Computed properties of GeBiTe3 (P-31m)

This crystal was built from SiBiTe3 (P-31m; itself a constructed crystal) by replacing Si by Ge.

Method
We optimised the atoms and lattice with plane-wave r2SCAN+D3(BJ) in VASP, keeping the symmetry. For comparison we relaxed it with the hybrid HSE06+D3(BJ) (VASP) and rev-vdW-DF2 (Quantum ESPRESSO).

Computing times, on virtual CPUs of a shared Intel Xeon server
Method | k-points | One run
r2SCAN+D3(BJ) (VASP) | 4×4×4 | not given
r2SCAN+D3(BJ) (GPAW) | 4×4×4 | 3.4 min on 8 CPUs
rev-vdW-DF2 (Quantum ESPRESSO) | 4×4×4 | not given
r2SCAN (GPAW) | 4×4×4 | 5 min on 4 CPUs
B1WC (VASP) | 2×2×2 | not given
HSE06+D3(BJ) (VASP) | 2×2×2 | not given
One run is the wall time to compute the 10-atom cell from scratch, at fixed geometry with those k-points, plus any analysis of its bands, orbitals and charges, which differs between methods. Semilocal runs correct the energies, forces and stresses of HSE06+D3(BJ) (VASP) for a coarse k-mesh, and a single run's time leaves them out.

Spin-orbit coupling is left out of the properties listed below, though the crystal holds Bi and Te. HSE06+D3(BJ) (VASP): In tests on layered crystals, this functional made a layer's own lattice about 1% too small, and put the layers about 3% too close. The HSE06+D3(BJ) k-mesh is coarse, which can put its gap about 0.05 eV off.

Properties
Property | Method and value
Band gap (eV) | r2SCAN+D3(BJ) gives 0.51, HSE06+D3(BJ) gives 0.35, rev-vdW-DF2 gives 0.10
Formation energy (eV/atom) | r2SCAN+D3(BJ) gives −0.188, HSE06+D3(BJ) gives −0.169, rev-vdW-DF2 gives −0.151
Volume per atom (Å³) | r2SCAN+D3(BJ) gives 34.08, HSE06+D3(BJ) gives 31.30, rev-vdW-DF2 gives 33.99
Bulk modulus (GPa) | r2SCAN+D3(BJ) gives 23, rev-vdW-DF2 gives 22
Harmonic-mean electron mass (m_e) | HSE06+D3(BJ) gives 0.136

In r2SCAN+D3(BJ) the gap is nearly direct; the valence edge is mainly Te p; the conduction edge is mainly Te p and Ge s. The hybrid B1WC in the program VASP disagrees on the band gap, giving 0.93 eV.

Stability
At 0 K, rev-vdW-DF2 finds no imaginary vibration at the zone centre.

Structure
The crystal is trigonal (P-31m). Its primitive cell in extended XYZ format, in Å:
10
Lattice="7.356 0 0 -3.678 6.3705 0 0 0 7.2735" pbc="T T T"
Ge 0 0 1.205
Ge 0 0 6.068
Te 2.463 0 2.01
Te 4.893 0 5.264
Te -1.232 2.133 2.01
Te -2.446 4.237 5.264
Te 2.446 4.237 2.01
Te 1.232 2.133 5.264
Bi 0 4.247 0
Bi 3.678 2.124 0